Relaxed point defects in BiTa7O19 (P-6c2)

Each is one defect in a periodic cell, named by the atoms that it adds and removes. Nearby atoms may have rearranged, and its site needn't be the most stable one. Unless it was free, the lattice is the bulk crystal's, which may come from another functional.

Ta in place of one O atom (Bi6O113Ta43, charge +5), loosely relaxed in r2SCAN:
162
Lattice="9.3392 5.392 0 0 10.784 0 0 0 20.0554" pbc="T T T"
Ta 6.229 3.636 0.004
Ta 3.075 9.029 0.023
O 1.763 3.611 1.053
O 5.229 4.936 1.132
O 2.519 7.518 1.133
O 8.703 7.508 1.13
O 5.618 12.884 1.121
O 4.64 9.271 1.174
O 2.037 10.299 1.187
O 8.441 10.271 1.167
O 7.877 14.603 1.164
O 3.048 5.508 2.653
O 5.98 10.782 2.686
Ta 2.234 3.747 2.828
O 0.012 10.707 2.774
Ta 8.348 7.132 2.944
O 6.967 8.607 2.865
O 0.621 7.979 3.014
Ta 7.958 10.445 2.954
O 3.606 11.782 2.989
O 4.078 3.373 3.05
Ta 5.106 5.231 3.137
O 4.617 7.204 3.109
Ta 2.366 7.318 3.147
Ta 5.058 9.054 3.119
Ta 2.01 10.857 3.137
O 7.656 12.403 3.131
Ta 5.443 12.653 3.125
Ta 8.302 14.357 3.111
O 6.882 5.965 3.154
O 1.055 2.183 3.297
O 0.641 4.891 3.322
O 6.337 14.397 3.339
O 3.025 9.157 3.358
Ta 0.186 3.514 4.789
O 4.772 5.152 5.001
O 2.384 6.906 4.97
O 5.226 9.402 4.966
O 1.711 10.728 4.981
O 5.52 12.343 4.989
O 8.38 14.773 4.959
O 2.108 3.75 5.088
O 8.582 7.206 5.064
O 8.104 10.266 5.054
O 3.098 8.96 6.5
O 6.252 14.366 6.605
O 0.063 3.542 6.782
Ta 5.034 5.192 6.904
O 0.72 6.003 6.911
Ta 2.289 7.192 6.918
O 4.593 7.16 6.924
Ta 5.034 9.171 6.902
Ta 1.995 10.553 6.92
O 3.978 11.13 6.94
Ta 5.478 12.525 6.903
O 7.74 12.603 6.914
Ta 8.226 14.599 6.877
O 6.957 5.77 6.962
O 6.863 8.42 7.023
O 0.798 8.593 6.953
O 1.817 1.704 7.094
O 4.029 3.137 7.056
Ta 2.179 3.532 7.137
Ta 8.238 7.167 7.104
Ta 8.297 10.765 7.06
O 0 0.063 7.239
O 3.06 5.349 7.318
O 6.289 10.736 7.304
O 5.209 4.866 8.884
O 2.524 7.472 8.862
O 8.675 7.471 8.932
O 4.698 9.217 8.857
O 2.093 10.223 8.867
O 8.408 10.298 8.896
O 5.683 12.828 8.884
O 7.865 14.635 8.856
O 1.664 3.756 8.962
Ta 3.122 8.977 10.021
Ta 6.247 14.378 10.011
Ta 0.016 3.593 10.129
Bi 3.186 5.417 10.181
Bi 0.017 10.711 10.167
Bi 6.172 10.824 10.163
O 4.152 10.283 11.144
O 0.607 2.053 11.165
O 4.635 3.875 11.17
O 7.295 4.837 11.165
O 1.041 4.885 11.17
O 3.72 7.451 11.159
O 1.486 9.231 11.16
O 7.724 9.251 11.161
O 6.795 12.841 11.172
O 3.128 5.402 12.667
O 0.014 10.781 12.668
O 6.228 10.787 12.657
O 2.346 3.155 13.113
O 5.477 5.879 13.105
O 1.544 7.181 13.117
O 7.776 7.198 13.093
O 5.463 8.537 13.116
O 8.574 11.239 13.115
O 2.372 11.285 13.106
O 4.667 12.59 13.112
O 8.579 13.899 13.113
Ta 0.897 1.801 13.166
Ta 4.252 3.728 13.172
Ta 1.125 5.242 13.179
Ta 7.347 5.26 13.166
Ta 4.008 7.205 13.171
Ta 1.119 9.095 13.164
Ta 7.358 9.126 13.165
Ta 4.23 10.647 13.161
Ta 7.107 12.587 13.17
O 0.011 3.594 13.376
O 6.242 3.605 13.39
O 3.117 8.996 13.352
O 0.628 1.561 15.033
O 4.147 4.093 15.043
O 7.695 5.183 15.037
O 3.747 6.971 15.042
O 1.041 9.464 15.033
O 7.27 9.471 15.036
O 4.569 10.562 15.033
O 6.847 12.333 15.042
O 1.463 5.174 15.052
O 0.023 3.614 16.727
O 6.225 3.63 16.693
O 3.105 9.003 16.731
Ta 0.874 1.802 16.886
Ta 4.226 3.715 16.901
Ta 1.125 5.271 16.904
Ta 7.342 5.285 16.897
Ta 4.03 7.232 16.896
Ta 1.11 9.12 16.891
Ta 7.372 9.169 16.893
Ta 4.223 10.646 16.889
O 2.355 11.279 16.95
Ta 7.098 12.616 16.899
O 2.34 3.152 16.981
O 5.503 5.944 16.98
O 1.51 7.2 16.977
O 7.799 7.228 16.97
O 5.459 8.589 16.959
O 8.552 11.229 16.978
O 4.658 12.594 16.962
O 8.568 13.911 16.962
O 0.002 0.009 17.401
O 3.133 5.427 17.42
O 6.221 10.811 17.439
O 0.601 2.049 18.916
O 4.633 3.915 18.9
O 1.052 4.906 18.95
O 7.286 4.855 18.908
O 3.723 7.507 18.912
O 1.456 9.265 18.924
O 7.727 9.252 18.934
O 4.123 10.337 18.937
O 6.766 12.87 18.904
Bi 3.22 5.505 19.846
Ta 0.01 3.586 19.907
Bi 0.002 10.703 19.908
Bi 6.1 10.886 19.866

Ta in place of one O atom (Bi6O113Ta43, charge +7), loosely relaxed in r2SCAN:
162
Lattice="9.3392 5.392 0 0 10.784 0 0 0 20.0554" pbc="T T T"
O 8.221 10.002 0.693
O 1.671 3.728 1.008
O 5.431 5.471 0.983
O 8.038 7.177 0.966
O 5.139 8.747 0.97
O 2.592 7.474 1.122
O 5.553 12.957 1.079
O 2.219 10.215 1.162
O 7.786 14.674 1.158
Ta 6.203 7.193 1.449
O 6.193 10.765 2.521
O 3.133 5.366 2.627
O 0.022 10.739 2.664
O 0.758 5.727 2.924
O 6.961 8.5 2.947
O 1.553 1.783 3.043
O 6.918 5.975 3.03
O 4.774 7.183 3
O 0.725 8.383 3.023
O 9.307 8.902 3.033
O 7.715 12.518 2.971
O 3.932 3.188 3.081
Ta 1.971 3.764 3.105
Ta 2.198 7.141 3.091
Ta 8.176 10.548 3.069
Ta 2.028 10.646 3.128
O 3.95 11.193 3.096
Ta 5.425 12.599 3.139
Ta 8.257 14.426 3.104
Ta 8.62 7.096 3.242
O 6.24 3.629 3.273
Ta 5.001 5.12 3.318
O 3.116 8.947 3.299
Ta 5.022 9.28 3.256
O 2.01 3.996 4.926
O 2.474 6.924 4.934
O 7.965 10.505 4.866
O 8.667 6.949 5.016
O 5.285 9.448 5.019
O 1.681 10.523 4.958
O 5.601 12.375 4.976
O 8.255 14.798 4.955
O 4.773 5.195 5.086
O 0.002 3.584 6.579
O 3.13 8.964 6.585
O 6.195 3.613 6.689
O 1.473 1.76 6.935
O 3.762 2.98 6.896
Ta 1.971 3.74 6.901
O 0.811 5.801 6.898
Ta 2.278 7.158 6.874
O 0.813 8.524 6.911
Ta 1.954 10.58 6.89
Ta 8.221 10.596 6.918
O 3.889 11.16 6.93
O 7.885 12.543 6.857
Ta 5.276 12.607 6.905
Ta 8.227 14.437 6.875
Ta 5.207 5.349 7.032
O 6.994 5.973 6.953
O 4.684 7.234 6.971
Ta 8.52 7.22 7.004
O 7.029 8.611 6.961
Ta 5.084 9.183 6.993
O 3.153 5.354 7.299
O 6.229 10.834 7.33
O 9.301 16.133 7.305
O 1.601 3.812 8.847
O 2.556 7.462 8.845
O 8.358 10.272 8.841
O 7.829 14.611 8.844
O 5.209 4.931 8.925
O 8.729 7.456 8.911
O 4.742 9.248 8.91
O 2.078 10.226 8.857
O 5.603 12.873 8.86
Ta 0.046 3.614 10.027
Ta 3.084 8.985 10.026
Bi 6.182 10.82 10.04
Ta 6.24 14.365 10.029
Bi 3.131 5.426 10.08
Bi 9.331 16.159 10.06
O 1.019 4.902 11.146
O 7.285 4.854 11.149
O 7.67 9.235 11.08
O 0.597 2.08 11.166
O 4.622 3.873 11.164
O 3.669 7.442 11.155
O 1.477 9.243 11.163
O 4.132 10.269 11.161
O 6.804 12.855 11.16
O 0.014 0.02 12.712
O 3.092 5.401 12.687
O 6.215 10.778 12.682
Ta 7.315 9.057 12.987
O 2.322 3.178 13.101
Ta 4.242 3.751 13.144
Ta 1.099 5.235 13.14
Ta 7.339 5.218 13.129
O 5.429 5.823 13.109
Ta 3.967 7.194 13.143
O 7.727 7.166 13.054
O 5.447 8.495 13.095
Ta 1.11 9.104 13.133
Ta 4.21 10.674 13.146
O 2.359 11.319 13.136
O 8.591 11.315 13.082
O 4.65 12.601 13.077
Ta 7.097 12.574 13.134
O 8.553 13.944 13.111
Ta 0.881 1.825 13.154
O 1.547 7.185 13.161
O 9.297 8.998 13.264
O 3.109 9.01 13.363
O 6.228 14.375 13.404
O 7.367 9.448 14.944
O 7.701 5.211 15.026
O 3.746 6.977 15.037
O 1.057 9.519 15.02
O 6.787 12.361 15.035
O 0.645 1.814 15.117
O 4.119 4.007 15.075
O 1.316 5.028 15.071
O 4.538 10.601 15.074
O 6.196 3.679 16.741
Ta 7.362 9.248 16.715
O 3.125 9.004 16.783
Ta 1.127 9.188 16.843
O 8.536 11.24 16.782
Ta 7.113 12.659 16.843
Ta 4.179 3.689 16.915
Ta 1.128 5.348 16.891
Ta 7.353 5.315 16.853
O 1.5 7.224 16.89
Ta 4.054 7.224 16.866
O 7.891 7.322 16.913
O 5.49 8.689 16.948
Ta 4.245 10.64 16.922
O 8.569 13.939 16.913
Ta 0.817 1.836 16.978
O 5.602 6.094 16.972
O 2.303 11.25 17.009
O 2.243 3.2 17.08
O 4.631 12.582 17.057
O 3.172 5.435 17.326
O 9.327 5.415 17.414
O 6.3 10.83 17.525
O 9.236 9.134 17.56
O 4.654 3.949 18.938
O 7.313 4.946 18.904
O 3.76 7.442 18.884
O 1.462 9.155 18.915
O 6.896 12.936 18.918
O 1.142 5.288 19.01
O 4.138 10.312 19.028
O 0.582 1.964 19.11
Ta 0.309 3.776 19.822
Bi 3.199 5.566 19.949
Ta 6.282 3.633 19.957
Bi 9.286 5.36 19.983
Ta 3.016 8.995 19.959
Bi 6.101 11.035 20.016

Ta in place of one O atom (Bi6O113Ta43, charge -1), loosely relaxed in r2SCAN:
162
Lattice="9.3392 5.392 0 0 10.784 0 0 0 20.0554" pbc="T T T"
Ta 6.224 3.594 0.016
Ta -0.001 3.593 0.166
O 1.844 3.751 0.925
O 8.541 7.314 0.924
O 8.285 10.507 0.928
O 5.252 4.925 1.116
O 2.537 7.449 1.11
O 4.735 9.244 1.109
O 2.079 10.251 1.108
O 5.562 12.871 1.119
O 7.862 14.553 1.117
O 3.215 5.341 2.681
O 6.216 10.887 2.691
O 9.252 16.11 2.672
O 1.353 1.793 2.931
Ta 1.806 3.775 2.929
O 0.881 5.667 2.944
Ta 8.6 7.329 2.928
O 7.108 8.709 2.935
Ta 8.273 10.46 2.932
O 3.659 2.929 3.075
Ta 5.265 5.39 3.1
O 6.954 6.127 3.072
Ta 2.398 7.127 3.102
O 4.617 7.277 3.056
O 0.885 8.548 3.051
Ta 5.069 9.292 3.099
Ta 1.867 10.523 3.099
O 3.844 11.125 3.054
O 8.068 12.487 3.074
Ta 5.157 12.641 3.096
Ta 8.258 14.323 3.097
O 6.221 3.591 3.252
O 3.114 8.976 3.382
Ta 0.007 3.597 5.045
O 2.01 3.945 4.988
O 4.89 5.185 4.989
O 2.43 6.907 4.999
O 8.634 7.085 4.988
O 5.258 9.429 4.998
O 8.043 10.549 4.997
O 1.655 10.614 4.997
O 5.518 12.423 4.99
O 8.271 14.75 4.986
O 3.116 8.983 6.606
O 6.217 3.592 6.718
O 1.509 1.787 6.938
Ta 5.129 5.275 6.869
O 0.803 5.827 6.947
Ta 2.264 7.194 6.887
O 4.694 7.212 6.937
O 0.788 8.523 6.935
Ta 5.097 9.158 6.887
Ta 1.977 10.617 6.886
O 3.866 11.224 6.935
Ta 5.329 12.587 6.866
Ta 8.213 14.52 6.866
O 3.853 3.074 6.972
Ta 2.007 3.749 7.01
O 6.991 5.865 6.954
Ta 8.475 7.182 7.013
O 7.01 8.558 6.955
Ta 8.211 10.668 7.017
O 7.837 12.597 6.965
O -0.001 3.603 7.189
O 3.144 5.398 7.319
O 6.208 10.807 7.329
O 9.329 16.149 7.34
O 5.19 4.875 8.893
O 2.539 7.457 8.875
O 4.723 9.252 8.876
O 2.08 10.249 8.876
O 5.637 12.844 8.894
O 7.847 14.64 8.896
O 1.735 3.82 9.014
O 8.665 7.377 9.018
O 8.281 10.387 9.018
Ta 6.225 3.594 9.992
Ta 3.113 8.988 10.017
Ta 0.002 3.595 10.105
Bi 3.136 5.37 10.094
Bi 9.308 5.382 10.092
Bi 6.236 10.816 10.095
O 0.599 2.086 11.207
O 4.606 3.852 11.172
O 1.012 4.871 11.206
O 7.257 4.869 11.171
O 3.707 7.476 11.181
O 1.503 9.224 11.179
O 7.73 9.226 11.204
O 4.121 10.259 11.179
O 6.811 12.85 11.171
O 3.119 5.388 12.7
O 9.332 5.392 12.695
O 6.227 10.793 12.695
O 2.33 3.139 13.148
O 5.476 5.891 13.094
O 1.545 7.183 13.129
O 7.782 7.197 13.147
O 5.454 8.541 13.132
O 2.337 11.25 13.127
O 8.57 11.24 13.144
O 4.633 12.579 13.097
O 8.576 13.901 13.099
Ta 0.851 1.79 13.224
Ta 4.227 3.71 13.161
Ta 1.136 5.234 13.226
Ta 7.331 5.259 13.161
Ta 3.988 7.2 13.164
Ta 1.127 9.117 13.164
Ta 7.351 9.146 13.223
Ta 4.223 10.63 13.164
Ta 7.113 12.588 13.162
O 0.002 3.597 13.406
O 6.225 3.598 13.374
O 3.112 8.987 13.401
O 4.161 4.061 15.036
O 7.665 5.154 15.037
O 3.753 6.937 15.033
O 1.019 9.454 15.033
O 4.567 10.568 15.034
O 6.85 12.355 15.036
O 0.633 1.563 15.079
O 1.443 5.16 15.079
O 7.266 9.455 15.078
O 3.113 8.986 16.647
O 0.001 3.597 16.702
O 6.225 3.598 16.706
Ta 4.234 3.741 16.914
Ta 7.355 5.234 16.915
Ta 4.001 7.199 16.915
Ta 1.123 9.107 16.917
Ta 4.215 10.64 16.916
Ta 7.082 12.581 16.914
Ta 0.876 1.817 16.998
O 2.353 3.137 16.986
Ta 1.098 5.245 16.998
O 5.468 5.859 16.964
O 1.526 7.187 16.966
O 7.771 7.176 16.99
O 5.462 8.521 16.962
Ta 7.359 9.108 16.994
O 2.35 11.264 16.971
O 8.56 11.265 16.987
O 4.662 12.588 16.961
O 8.553 13.923 16.96
O 3.119 5.402 17.393
O 0.004 10.775 17.4
O 6.215 10.786 17.4
O 0.614 2.078 18.928
O 4.616 3.851 18.908
O 1.006 4.883 18.926
O 7.253 4.863 18.912
O 3.722 7.487 18.875
O 1.509 9.207 18.877
O 7.718 9.22 18.925
O 4.108 10.261 18.878
O 6.81 12.855 18.91
Bi 3.166 5.369 19.991
Bi 9.291 5.364 19.993
Ta 3.115 8.985 20.044
Bi 6.228 10.832 19.981

Ta in place of one O atom (Bi6O113Ta43, charge -3), loosely relaxed in r2SCAN:
162
Lattice="9.3392 5.392 0 0 10.784 0 0 0 20.0554" pbc="T T T"
Ta 6.18 3.63 0.014
Ta 0.02 3.536 0.156
Bi 8.886 5.969 0.164
Ta 6.996 7.911 0.735
O 4.968 9.016 1.046
O 8.408 10.562 1.095
O 5.568 12.814 1.138
O 1.738 3.797 1.175
O 5.147 4.853 1.193
O 2.579 7.457 1.168
O 2.348 10.219 1.196
O 7.701 14.592 1.187
O 0.003 0.001 2.586
O 6.949 8.355 2.742
O 6.314 10.752 2.701
O 3.12 5.346 2.808
Ta 8.613 7.212 3.013
Ta 8.354 10.784 3.046
O 1.519 1.725 3.108
O 3.841 2.915 3.131
Ta 2.092 3.631 3.145
O 0.773 6.069 3.099
Ta 2.331 7.2 3.142
O 4.677 7.2 3.113
O 0.838 8.657 3.094
Ta 5.087 9.203 3.118
Ta 1.975 10.542 3.087
O 3.991 11.104 3.096
O 7.747 12.659 3.107
Ta 8.158 14.605 3.125
O 0.035 3.665 3.191
Ta 5.156 5.306 3.174
O 7.055 5.758 3.151
Ta 5.432 12.533 3.158
O 6.161 3.581 3.396
O 3.157 8.968 3.446
O 2.028 4.017 5.018
O 2.496 6.948 5.042
O 8.535 7.106 4.977
O 5.341 9.32 4.993
O 1.714 10.568 5.01
O 7.989 10.551 4.973
O 5.604 12.295 5.04
O 8.303 14.825 5.025
O 4.807 5.155 5.05
O 0.026 3.603 6.735
O 3.142 8.953 6.663
O 6.202 14.363 6.701
Ta 8.521 7.192 6.843
Ta 8.217 10.626 6.847
O 1.532 1.769 6.925
Ta 2.01 3.718 6.906
Ta 5.15 5.294 6.915
O 7.033 5.823 6.945
Ta 2.223 7.175 6.903
O 0.787 8.549 6.941
Ta 5.129 9.138 6.906
Ta 1.993 10.593 6.873
O 3.903 11.182 6.937
Ta 5.352 12.571 6.907
O 7.805 12.581 6.935
Ta 8.193 14.528 6.898
O 3.837 3.027 6.955
O 0.757 5.875 6.959
O 4.752 7.197 6.994
O 7.03 8.546 6.991
O 3.124 5.375 7.34
O 0.001 10.773 7.353
O 6.241 10.782 7.362
O 1.643 3.837 8.898
O 5.2 4.857 8.891
O 8.747 7.448 8.908
O 2.527 7.456 8.886
O 4.751 9.232 8.904
O 2.091 10.264 8.894
O 8.317 10.277 8.898
O 5.635 12.83 8.898
O 7.847 14.609 8.892
Bi 0.013 0.034 10.026
Bi 3.089 5.368 10.046
Ta 3.113 8.991 10.032
Ta 9.321 8.977 10.02
Bi 6.256 10.761 10.018
Ta 6.232 14.372 10.024
O 4.593 3.832 11.148
O 7.255 4.869 11.148
O 0.594 2.051 11.165
O 1.03 4.865 11.158
O 3.692 7.457 11.165
O 1.505 9.244 11.176
O 7.705 9.218 11.162
O 4.142 10.266 11.165
O 6.821 12.833 11.158
O 3.113 5.387 12.677
O 6.223 10.782 12.704
O 9.338 16.168 12.707
O 2.329 3.143 13.105
Ta 4.233 3.725 13.15
Ta 7.335 5.258 13.149
O 5.453 5.865 13.087
O 1.548 7.18 13.104
O 7.758 7.19 13.102
O 5.441 8.531 13.104
O 8.565 11.23 13.109
O 2.354 11.258 13.115
O 4.647 12.577 13.1
Ta 7.1 12.578 13.148
O 8.576 13.887 13.099
Ta 0.864 1.788 13.186
Ta 1.129 5.226 13.181
Ta 3.97 7.19 13.157
Ta 1.115 9.116 13.179
Ta 7.346 9.135 13.176
Ta 4.231 10.628 13.158
O 9.33 8.98 13.347
O 3.11 8.988 13.371
O 6.228 14.374 13.351
O 0.648 1.602 15.04
O 4.142 4.066 15.006
O 1.401 5.153 15.039
O 7.662 5.165 15.007
O 3.732 6.951 15.022
O 1.046 9.408 15.048
O 4.548 10.562 15.04
O 6.863 12.316 15.022
O 7.249 9.36 15.069
O 6.206 3.592 16.623
O 3.096 8.972 16.683
O 9.323 8.973 16.723
O 2.368 3.146 16.878
Ta 4.228 3.747 16.899
Ta 7.357 5.229 16.902
O 5.446 5.853 16.905
O 1.467 7.163 16.937
Ta 3.999 7.188 16.915
Ta 4.224 10.604 16.922
Ta 7.025 12.58 16.904
Ta 0.898 1.787 16.973
Ta 1.086 5.226 16.969
O 7.743 7.17 17.017
O 5.438 8.543 16.963
Ta 1.083 9.085 16.96
Ta 7.361 9.132 16.97
O 8.494 11.188 17.013
O 2.386 11.277 17.001
O 4.698 12.578 16.962
O 8.527 13.89 16.972
O 0 10.768 17.326
O 3.099 5.401 17.361
O 6.204 10.778 17.414
O 0.734 2.25 18.836
O 7.088 4.772 18.809
O 4.508 3.834 18.916
O 1.015 4.946 18.913
O 3.784 7.405 18.892
O 1.603 9.111 18.867
O 4.15 10.284 18.935
O 6.763 12.862 18.909
O 7.503 9.028 19.067
Bi 3.069 5.354 19.989
Ta 3.106 8.97 20.015
Bi 6.197 10.931 20.023

Ta in place of one O atom (Bi6O113Ta43, charge +2, atomic moments summing to 0.8 μB), loosely relaxed in r2SCAN:
162
Lattice="9.3392 5.392 0 0 10.784 0 0 0 20.0554" pbc="T T T"
Ta 3.11 9.017 0.016
Ta 6.238 14.377 0
O 1.633 3.761 1.092
O 5.231 4.89 1.107
O 2.523 7.524 1.136
O 8.716 7.463 1.084
O 2.081 10.299 1.115
O 8.369 10.254 1.142
O 5.608 12.84 1.131
O 7.859 14.572 1.129
O 4.73 9.277 1.152
O 3.168 5.562 2.636
O 0.045 10.746 2.655
O 6.125 10.802 2.768
Ta 1.977 3.973 2.965
O 0.81 5.739 2.98
Ta 8.437 7.149 2.977
O 7.122 8.635 2.955
Ta 8.178 10.607 3.014
O 3.627 11.584 3.025
O 3.882 3.322 3.076
Ta 5.1 5.183 3.122
O 7.046 5.732 3.088
O 4.915 7.168 3.084
Ta 2.174 7.263 3.113
O 0.7 8.445 3.074
Ta 5.166 9.023 3.114
Ta 1.994 10.658 3.14
Ta 5.275 12.61 3.118
Ta 8.185 14.535 3.13
O 7.836 12.52 3.165
O 3.136 9.046 3.296
O 6.219 14.324 3.341
O 1.192 2.044 3.352
Ta 0.243 3.25 4.865
O 2.085 4.121 5.016
O 4.833 5.163 5.019
O 2.442 6.999 4.977
O 5.213 9.391 4.985
O 8.267 10.182 5.013
O 1.654 10.579 4.991
O 5.489 12.354 5
O 8.296 14.831 5.015
O 8.476 6.965 5.069
O 3.099 9.029 6.635
O 1.545 1.844 6.721
O 6.227 14.317 6.691
Ta 5.054 5.168 6.902
O 0.84 5.813 6.938
Ta 2.298 7.219 6.888
O 4.588 7.168 6.912
O 9.277 8.952 6.919
Ta 5.064 9.112 6.884
Ta 1.958 10.657 6.885
Ta 5.313 12.551 6.89
O 7.889 12.588 6.892
Ta 8.225 14.557 6.899
O 3.892 3.185 6.988
Ta 2.012 3.778 7.022
O 6.954 5.741 7.034
O 0.779 8.533 6.952
Ta 8.268 10.749 7.029
O 3.83 11.296 6.979
Ta 8.3 7.133 7.078
O 6.858 8.362 7.051
O 6.248 10.758 7.198
O 3.116 5.416 7.41
O 9.329 5.401 7.377
O 5.192 4.847 8.917
O 2.527 7.495 8.882
O 4.711 9.29 8.862
O 2.073 10.291 8.892
O 8.339 10.322 8.905
O 5.661 12.798 8.878
O 7.862 14.589 8.903
O 1.661 3.78 8.952
O 8.683 7.416 8.981
Ta 3.1 9.005 9.997
Ta 6.233 14.357 10.017
Ta 0.012 3.579 10.097
Bi 3.168 5.405 10.107
Bi 0.001 10.725 10.103
Bi 6.171 10.803 10.132
O 0.617 2.068 11.178
O 4.607 3.848 11.176
O 7.259 4.833 11.173
O 1.023 4.873 11.175
O 3.716 7.471 11.161
O 1.493 9.235 11.17
O 7.729 9.238 11.168
O 4.149 10.282 11.165
O 6.782 12.831 11.182
O 3.12 5.396 12.678
O 0.003 10.78 12.681
O 6.228 10.782 12.681
O 2.342 3.138 13.125
O 5.473 5.874 13.1
O 1.538 7.185 13.11
Ta 4 7.198 13.147
O 7.778 7.19 13.102
O 5.464 8.528 13.112
O 8.574 11.246 13.114
O 2.353 11.262 13.117
O 4.652 12.579 13.124
O 8.571 13.907 13.112
Ta 0.877 1.795 13.172
Ta 4.236 3.722 13.164
Ta 1.123 5.244 13.169
Ta 7.343 5.244 13.163
Ta 1.122 9.108 13.159
Ta 7.356 9.121 13.167
Ta 4.227 10.637 13.162
Ta 7.102 12.582 13.171
O 0.008 3.594 13.384
O 3.116 8.989 13.368
O 6.229 14.378 13.39
O 0.625 1.552 15.041
O 4.153 4.087 15.038
O 1.457 5.163 15.041
O 7.681 5.164 15.038
O 3.753 6.967 15.033
O 1.046 9.451 15.037
O 7.27 9.453 15.039
O 4.572 10.546 15.037
O 6.853 12.33 15.042
O 0.011 3.594 16.709
O 6.236 3.6 16.69
O 3.118 8.997 16.726
Ta 0.888 1.796 16.905
Ta 4.244 3.728 16.904
Ta 1.127 5.244 16.908
Ta 7.344 5.257 16.911
Ta 4 7.204 16.898
Ta 1.122 9.111 16.902
Ta 7.357 9.129 16.907
Ta 4.238 10.643 16.899
Ta 7.107 12.587 16.91
O 2.345 3.148 16.959
O 5.475 5.881 16.969
O 1.547 7.188 16.962
O 7.774 7.196 16.975
O 5.461 8.537 16.96
O 8.577 11.243 16.968
O 2.365 11.273 16.956
O 4.657 12.587 16.957
O 8.579 13.899 16.969
O 3.126 5.405 17.407
O 0.009 10.78 17.392
O 6.231 10.788 17.398
O 0.616 2.048 18.905
O 4.616 3.879 18.898
O 7.273 4.842 18.901
O 1.041 4.882 18.912
O 3.726 7.469 18.919
O 1.495 9.247 18.907
O 7.718 9.245 18.913
O 4.164 10.303 18.921
O 6.78 12.842 18.899
Bi 3.205 5.451 19.928
Ta 0.006 3.584 19.964
Bi 0.022 10.721 19.968
Bi 6.148 10.82 19.958

Ta in place of one O atom (Bi6O113Ta43, charge +4, atomic moments summing to 0.8 μB), loosely relaxed in r2SCAN:
162
Lattice="9.3392 5.392 0 0 10.784 0 0 0 20.0554" pbc="T T T"
Ta 6.231 3.613 0.007
Ta 3.083 8.981 0.022
O 1.669 3.79 1.07
O 5.254 4.919 1.143
O 2.508 7.45 1.136
O 8.435 10.33 1.101
O 5.61 12.867 1.111
O 7.885 14.605 1.147
O 8.741 7.542 1.159
O 4.652 9.238 1.156
O 2.032 10.238 1.18
O 6.061 10.757 2.627
O 3.146 5.446 2.666
O 0.006 10.698 2.809
Ta 2.107 3.725 2.908
Ta 8.013 10.51 2.913
O 1.411 1.87 2.984
O 3.966 3.209 3.042
Ta 8.496 7.197 3.016
O 0.618 8.079 3.029
O 7.058 8.638 2.973
Ta 5.157 5.261 3.133
Ta 2.285 7.185 3.14
O 4.712 7.207 3.085
Ta 5.04 9.088 3.123
Ta 2.045 10.77 3.122
O 3.806 11.427 3.094
O 7.634 12.461 3.088
Ta 5.43 12.617 3.122
Ta 8.275 14.397 3.12
O 6.985 6.004 3.185
O 3.031 8.998 3.323
O 6.297 14.408 3.317
O 0.777 5.382 3.369
Ta 0.229 4.03 4.877
O 4.815 5.146 5.015
O 2.517 6.945 4.997
O 8.857 7.516 4.989
O 5.165 9.429 4.993
O 7.908 10.47 5.029
O 1.705 10.596 4.993
O 5.559 12.387 5.02
O 8.332 14.727 5
O 2.17 3.791 5.068
O 0.724 5.718 6.554
O 3.054 8.927 6.639
O 6.24 3.618 6.697
O 0.046 3.581 6.87
Ta 5.126 5.297 6.895
O 7.011 5.927 6.856
Ta 2.16 7.146 6.875
O 4.775 7.207 6.941
Ta 5.054 9.124 6.896
Ta 2.059 10.656 6.884
O 3.914 11.216 6.909
Ta 5.438 12.571 6.909
Ta 8.217 14.485 6.891
O 1.612 1.774 7.038
Ta 8.467 7.153 7.032
O 0.641 8.302 7.016
O 7.05 8.632 6.974
O 7.674 12.521 6.982
O 3.942 3.074 7.094
Ta 2.154 3.649 7.119
Ta 8.101 10.604 7.112
O 0.016 10.747 7.183
O 3.12 5.405 7.317
O 6.156 10.76 7.434
O 2.034 10.198 8.835
O 5.222 4.909 8.878
O 2.503 7.421 8.85
O 8.708 7.472 8.885
O 4.665 9.215 8.859
O 8.426 10.372 8.95
O 5.638 12.852 8.924
O 7.857 14.666 8.87
O 1.673 3.81 8.963
Ta 6.224 3.61 10.016
Ta 3.09 8.959 9.983
Ta 0.017 3.594 10.146
Bi 3.178 5.433 10.145
Bi 0.001 10.691 10.154
Bi 6.13 10.851 10.179
O 4.111 10.278 11.137
O 0.602 2.058 11.163
O 4.629 3.884 11.171
O 7.285 4.836 11.179
O 1.033 4.885 11.177
O 3.691 7.456 11.155
O 1.459 9.226 11.15
O 7.716 9.229 11.154
O 6.787 12.85 11.179
O 3.118 5.398 12.677
O 6.213 10.788 12.65
O 9.337 16.174 12.672
O 2.33 3.142 13.114
O 5.472 5.886 13.104
O 1.53 7.185 13.119
O 7.778 7.197 13.106
O 5.452 8.535 13.103
O 8.562 11.24 13.116
O 2.34 11.261 13.111
O 4.636 12.582 13.1
O 8.568 13.905 13.124
Ta 0.867 1.799 13.178
Ta 4.231 3.72 13.171
Ta 1.119 5.247 13.185
Ta 7.334 5.254 13.174
Ta 3.994 7.2 13.165
Ta 1.115 9.108 13.166
Ta 7.344 9.127 13.168
Ta 4.21 10.642 13.156
Ta 7.103 12.59 13.172
O 3.106 8.988 13.349
O 6.223 3.601 13.393
O 9.338 8.991 13.373
O 0.622 1.56 15.04
O 4.141 4.074 15.041
O 1.463 5.161 15.046
O 7.687 5.173 15.041
O 3.744 6.968 15.036
O 1.037 9.462 15.035
O 7.255 9.458 15.037
O 4.546 10.554 15.03
O 6.832 12.325 15.039
O 0.007 3.608 16.714
O 6.223 3.61 16.689
O 3.105 8.993 16.73
Ta 0.871 1.803 16.904
Ta 4.229 3.721 16.91
Ta 1.117 5.266 16.908
Ta 7.338 5.261 16.909
Ta 4.003 7.207 16.902
Ta 1.113 9.126 16.9
Ta 7.352 9.136 16.905
Ta 4.217 10.642 16.896
Ta 7.1 12.6 16.903
O 2.338 3.139 16.978
O 5.481 5.903 16.977
O 1.524 7.198 16.963
O 7.78 7.207 16.974
O 5.452 8.552 16.963
O 8.56 11.248 16.965
O 2.342 11.26 16.955
O 4.642 12.585 16.969
O 8.565 13.916 16.956
O 3.124 5.409 17.404
O 9.338 5.398 17.401
O 6.214 10.795 17.421
O 0.6 2.056 18.915
O 4.635 3.891 18.906
O 7.287 4.84 18.905
O 1.051 4.903 18.913
O 3.702 7.474 18.913
O 1.448 9.25 18.93
O 7.715 9.247 18.921
O 4.115 10.298 18.929
O 6.778 12.851 18.899
Ta 0.014 3.595 19.929
Bi 3.191 5.459 19.922
Bi 6.108 10.857 19.892
Bi 0.003 10.69 19.953
